Relaxed crystal structures

MgZnSn2As4 (I-4), relaxed in r2SCAN:
{"group": "I-4", "cell": {"a": 5.965, "c": 11.896}, "sites": [["Mg", "2a", 0, 0, 0], ["Zn", "2c", 0, 0.5, 0.25], ["Sn", "2b", 0, 0, 0.5], ["Sn", "2d", 0, 0.5, 0.75], ["As", "8g", 0.2377, 0.259, 0.1287]]}
